Relaxed surfaces of W2C (Pbcn)

Miller indices refer to the conventional cell with roughly a = 4.7 Å, b = 6.1 Å, c = 5.2 Å. A slab's termination, or an adsorbate's site, needn't be the most stable one. Unless it was free, the lattice is the bulk crystal's, which may come from another functional.

A (111) slab (16 C and 32 W atoms), relaxed in PBEsol:
48
Lattice="7.0045 0 0 3.169 6.9771 0 0 0 26.5785" pbc="T T F"
W 3.575 4.304 7.637
C 7.598 1.854 8.154
W 7.781 3.956 8.156
C 9.134 5.59 8.155
W 5.561 2.053 8.377
W 2.622 1.8 8.714
C 5.721 6.735 8.973
W 3.627 6.892 8.975
C 4.083 3.256 9.211
W 7.763 6.635 9.359
W 5.59 4.732 9.532
W 2.609 4.416 10.169
W 7.502 2.567 10.384
W 4.603 2.256 10.947
W 2.379 0.346 11.143
C 4.468 0.197 11.378
C 6.04 3.737 11.358
W 6.556 0.072 11.605
W 7.451 5.165 11.975
C 0.965 1.532 12.165
C 2.529 5.038 12.182
W 4.625 4.899 12.385
W 2.41 2.982 12.653
W 6.528 2.694 13.163
W 4.312 0.799 13.416
W 1.426 0.511 13.925
W 9.384 5.571 14.193
C 2.87 1.961 14.413
C 4.476 5.432 14.397
W 6.558 5.305 14.603
W 4.284 3.42 14.974
C 6.372 3.296 15.2
C 7.969 6.733 15.221
W 1.456 3.146 15.435
W 6.237 1.237 15.631
W 3.338 0.926 16.195
W 4.395 6.053 16.409
W 8.419 5.738 17.047
W 6.246 3.835 17.219
C 6.757 0.236 17.368
W 3.378 3.578 17.603
C 8.288 3.735 17.606
W 1.213 1.693 17.864
W 5.279 1.44 18.201
C 3.242 1.639 18.425
C 4.875 4.88 18.424
W 6.228 6.514 18.423
W 3.429 6.166 18.941

A (102) slab (20 C and 40 W atoms), relaxed in PBEsol:
60
Lattice="6.0436 0 0 0 10.7543 0 0 0 26.0937" pbc="T T F"
C 0.777 9.379 7.545
C 3.8 0.576 8.207
C 2.262 5.922 8.217
W 0.871 7.543 8.416
W 2.39 2.13 8.519
W 5.133 2.178 8.51
W 3.642 7.463 8.575
W 2.392 9.88 8.67
W 5.365 9.992 8.723
W 3.679 4.447 8.766
W 0.725 4.644 8.828
C 0.726 2.701 9.608
C 5.328 8.077 9.624
W 0.726 0.791 10.549
W 3.756 0.896 10.528
W 2.266 6.223 10.547
W 5.35 6.155 10.516
C 2.29 10.135 10.731
C 3.767 4.754 10.775
W 2.213 3.315 10.949
W 3.804 8.697 10.945
W 5.311 3.319 11.035
W 0.738 8.697 11.013
C 5.298 1.428 11.903
C 0.748 6.801 11.899
W 5.294 10.321 12.845
W 2.274 10.356 12.84
W 0.758 4.928 12.874
W 3.753 4.977 12.868
C 3.761 8.893 13.04
C 2.283 3.491 13.054
W 0.749 2.064 13.249
W 2.29 7.407 13.226
W 5.286 7.456 13.22
W 3.77 2.028 13.254
C 0.745 0.202 14.191
C 5.296 5.583 14.195
W 2.239 3.687 15.149
W 5.305 3.688 15.081
W 0.732 9.065 15.059
W 3.83 9.069 15.145
C 2.277 7.63 15.319
C 3.754 2.249 15.363
W 5.318 0.839 15.545
W 3.777 6.161 15.547
W 2.288 0.734 15.566
W 0.693 6.229 15.578
C 0.715 4.307 16.47
C 5.318 9.683 16.486
W 5.319 7.74 17.265
W 2.364 7.937 17.328
W 0.679 2.392 17.371
W 3.651 2.504 17.424
W 2.402 4.921 17.518
W 0.91 10.206 17.584
W 3.654 10.254 17.575
W 5.172 4.841 17.678
C 2.243 1.054 17.887
C 3.782 6.462 17.877
C 5.266 3.005 18.548

A (121) slab (20 C and 40 W atoms), relaxed in PBEsol:
60
Lattice="7.0045 0 0 -0.6665 9.2274 0 0 0 26.1277" pbc="T T F"
C 3.406 8.77 7.543
C 5.734 2.779 8.317
C 3.78 5.103 8.271
W 5.458 0.717 8.407
W 1.734 5.128 8.519
W -0.045 7.76 8.47
W 3.615 2.992 8.567
W 2.613 0.34 8.676
W 0.789 2.652 8.742
W 5.784 4.824 8.75
W 3.851 7.207 8.704
C 0.256 6.092 9.589
C 5.381 8.355 9.593
W 0.44 0.356 10.649
W 5.551 2.675 10.599
W 3.656 4.988 10.565
W 1.762 7.305 10.551
C 0.637 2.462 10.749
C 2.541 0.181 10.759
W 5.821 6.81 10.944
W 3.948 9.175 10.939
W 2.725 2.273 10.997
W 0.749 4.562 10.992
C 4.144 3.48 11.937
C 2.199 5.754 11.909
W 2.382 0.007 12.871
W 0.462 2.358 12.854
W 5.571 4.691 12.887
W 3.637 6.962 12.889
C 5.713 6.782 13.062
C 3.794 9.038 13.065
W 4.602 1.902 13.241
W 5.87 8.858 13.238
W 2.707 4.235 13.274
W 0.787 6.586 13.257
C 0.97 0.839 14.218
C 6.029 3.112 14.19
W 2.42 2.031 15.135
W 0.444 4.32 15.131
W 5.559 6.645 15.189
W 3.686 9.01 15.183
C 2.532 4.131 15.379
C 0.628 6.412 15.369
W 4.623 3.918 15.529
W 2.729 6.236 15.479
W 6.518 1.605 15.563
W 0.74 8.515 15.577
C 2.913 0.501 16.538
C 4.126 7.465 16.535
W 4.39 1.769 17.378
W 2.38 3.941 17.386
W 5.656 8.614 17.424
W 0.556 6.253 17.452
W 1.435 1.465 17.609
W 6.558 3.6 17.561
W 4.715 5.876 17.721
W 2.548 8.06 17.657
C 4.44 3.814 17.81
C 6.394 1.49 17.856
C 6.101 7.05 18.585

A (101) slab (12 C and 24 W atoms), relaxed in PBEsol:
36
Lattice="6.0436 0 0 0 7.0045 0 0 0 24.0617" pbc="T T F"
C 2.163 2.885 7.323
W 3.782 1.616 7.55
C 0.703 6.359 7.606
W 0.712 1.383 7.656
W 0.847 4.375 8.033
W 3.601 4.212 8.202
W 2.337 6.477 9.032
W 5.31 6.514 9.164
C 3.781 0.968 9.44
C 5.312 4.445 9.404
W 2.245 2.417 9.673
W 5.348 2.373 9.663
W 0.75 4.605 10.889
W 3.791 4.604 10.884
C 2.277 6.043 11.086
C 0.755 2.527 11.174
W 0.727 0.431 11.422
W 3.742 0.498 11.469
W 2.302 2.671 12.592
W 5.316 2.738 12.64
C 5.289 0.642 12.888
C 3.766 4.13 12.976
W 2.252 5.57 13.178
W 5.294 5.568 13.172
W 0.696 0.796 14.399
W 3.798 0.752 14.389
C 2.263 2.201 14.622
C 0.732 5.728 14.658
W 0.734 3.66 14.898
W 3.707 3.697 15.03
W 2.442 5.961 15.86
W 5.197 5.799 16.029
W 5.331 1.786 16.406
W 2.262 1.553 16.511
C 5.341 3.815 16.455
C 3.88 0.284 16.739
